Relaxed structures: P6/mmm YB2(11-20) on I4/m Nb5Se4(100)

3 cells of YB2(11-20) on 2 of Nb5Se4(100), with [1-101] along [001]; the film is strained by +4.3% and −1.0% in the plane and −0.5% along its normal. The learned potential PET-MAD placed the film on the substrate, for up to three pairs of terminations. DFT then relaxed up to 6 Å on each side of the interface, with the rest of the substrate held and the rest of the film rigid, and the same atoms of each slab alone.

The interface (42 B, 30 Nb, 24 Se and 21 Y atoms), relaxed in r2SCAN+rVV10:
117
Lattice="6.8886 0 0 0 9.9042 0 0 0 40.96" pbc="T T F"
Se 0.006 0.699 6.715
Se 3.45 0.699 6.715
Nb 1.724 9.032 8.105
Nb 5.168 9.032 8.105
Nb 1.727 1.605 8.593
Nb 5.172 1.605 8.593
Se 0.002 7.301 9.342
Se 3.446 7.301 9.342
Nb 0.006 9.894 10.133
Nb 3.45 9.894 10.133
Se 0.002 2.723 10.392
Se 3.446 2.723 10.392
Nb 1.726 7.973 11.302
Nb 5.17 7.973 11.302
Nb 1.726 1.338 11.9
Nb 5.17 1.338 11.9
Se 1.721 5.503 12.113
Se 5.166 5.503 12.113
Se 0.002 9.384 12.838
Se 3.446 9.384 12.838
Nb 0.001 3.683 12.941
Nb 3.446 3.683 12.941
Nb 0 6.886 13.651
Nb 3.444 6.886 13.651
Se 1.722 2.161 14.328
Se 5.166 2.161 14.328
Nb 1.722 4.952 14.904
Nb 5.166 4.952 14.904
Se 1.722 7.744 15.48
Se 5.166 7.744 15.48
Nb 0 3.018 16.157
Nb 3.444 3.018 16.157
Nb 0.016 6.106 16.785
Nb 3.433 6.181 16.847
Se 3.455 0.609 17.054
Se 6.869 0.635 17.144
Se 1.745 4.33 17.769
Se 5.139 4.318 17.772
Nb 1.782 8.678 17.898
Nb 5.099 8.673 17.899
Nb 1.856 1.922 18.738
Nb 5.039 1.896 18.801
Se 0.014 7.09 19.109
Se 3.408 7.07 19.321
Nb 0.046 9.896 19.822
Nb 3.39 9.83 19.896
Se 0.023 2.659 20.632
Nb 5.308 8.015 20.873
Nb 1.49 8.052 21.034
Se 3.363 2.356 21.098
Nb 5.444 0.739 21.813
Nb 1.331 0.79 22.335
Se 6.488 6.496 22.63
Se 3.599 8.78 22.606
Y 6.144 4.006 24.02
Y 3.873 1.07 24.34
B 6.666 1.33 24.283
Y 1.655 7.595 24.25
B 1.243 0.388 24.531
B 5.755 7.076 24.545
B 3.433 3.773 24.65
B 2.122 4.678 24.704
B 4.353 8.042 24.65
B 5.837 2.01 25.924
B 1.169 5.369 25.914
Y 1.566 2.535 25.96
B 4.338 3.131 25.974
Y 3.926 5.873 26.006
B 6.587 6.451 25.956
B 3.535 8.649 26.019
Y 6.242 9.238 25.966
B 2.005 9.732 26.019
B 1.237 0.373 27.638
Y 3.924 0.939 27.61
B 6.605 1.473 27.607
B 3.536 3.681 27.641
Y 6.222 4.225 27.56
B 2.014 4.763 27.646
B 5.829 6.988 27.619
Y 1.615 7.534 27.596
B 4.31 8.088 27.639
B 5.83 2.033 29.246
Y 1.621 2.581 29.245
B 4.301 3.131 29.248
B 1.238 5.334 29.246
Y 3.917 5.882 29.245
B 6.597 6.432 29.248
B 3.534 8.635 29.246
Y 6.214 9.184 29.245
B 2.005 9.734 29.248
B 1.232 0.384 30.853
Y 3.919 0.93 30.907
B 6.602 1.477 30.856
B 3.529 3.685 30.853
Y 6.215 4.231 30.907
B 2.009 4.779 30.856
B 5.825 6.987 30.853
Y 1.623 7.532 30.907
B 4.306 8.08 30.856
B 5.8 2.053 32.538
Y 1.623 2.579 32.497
B 4.333 3.101 32.543
B 1.207 5.354 32.538
Y 3.919 5.881 32.497
B 6.629 6.402 32.543
B 3.504 8.656 32.538
Y 6.215 9.182 32.497
B 2.036 9.704 32.543
B 1.15 0.457 33.892
B 6.689 1.407 33.89
B 3.446 3.758 33.892
B 2.096 4.708 33.89
B 5.742 7.06 33.892
B 4.392 8.01 33.89
Y 3.92 0.93 34.31
Y 6.216 4.231 34.31
Y 1.623 7.532 34.31

The strained slab of P6/mmm YB2(11-20) alone (42 B and 21 Y atoms), relaxed in r2SCAN+rVV10:
63
Lattice="6.8886 0 0 0 9.9042 0 0 0 24" pbc="T T F"
Y 3.927 0.88 6.972
Y 6.222 4.18 6.972
Y 1.631 7.483 6.972
B 1.14 0.419 7.362
B 6.712 1.344 7.362
B 3.437 3.72 7.362
B 2.12 4.644 7.362
B 5.733 7.022 7.363
B 4.415 7.947 7.361
B 5.809 2.001 8.705
B 4.34 3.061 8.704
B 1.217 5.302 8.704
B 6.637 6.362 8.703
B 3.513 8.604 8.704
B 2.044 9.664 8.703
Y 1.631 2.531 8.757
Y 3.927 5.833 8.757
Y 6.223 9.134 8.757
Y 3.926 0.881 10.338
Y 6.223 4.182 10.338
Y 1.63 7.484 10.338
B 1.237 0.339 10.399
B 6.616 1.423 10.399
B 3.534 3.64 10.399
B 2.023 4.724 10.399
B 5.83 6.942 10.399
B 4.319 8.026 10.399
B 5.839 1.983 12
Y 1.63 2.531 12
B 4.31 3.081 12.002
B 1.246 5.284 12
Y 3.926 5.832 12
B 6.606 6.382 12.002
B 3.543 8.585 12
Y 6.223 9.134 12
B 2.014 9.684 12.002
B 1.241 0.334 13.608
B 6.611 1.427 13.611
B 3.538 3.635 13.608
B 2.018 4.729 13.611
B 5.834 6.937 13.608
B 4.314 8.03 13.611
Y 3.928 0.88 13.662
Y 6.224 4.181 13.662
Y 1.631 7.482 13.662
B 5.809 2.003 15.292
Y 1.632 2.53 15.252
B 4.342 3.051 15.298
B 1.216 5.305 15.292
Y 3.928 5.831 15.252
B 6.638 6.353 15.298
B 3.513 8.606 15.292
Y 6.224 9.132 15.252
B 2.045 9.654 15.298
B 1.159 0.407 16.646
B 6.698 1.357 16.645
B 3.455 3.709 16.646
B 2.105 4.659 16.645
B 5.751 7.01 16.646
B 4.401 7.96 16.645
Y 3.929 0.88 17.065
Y 6.225 4.181 17.065
Y 1.632 7.482 17.065
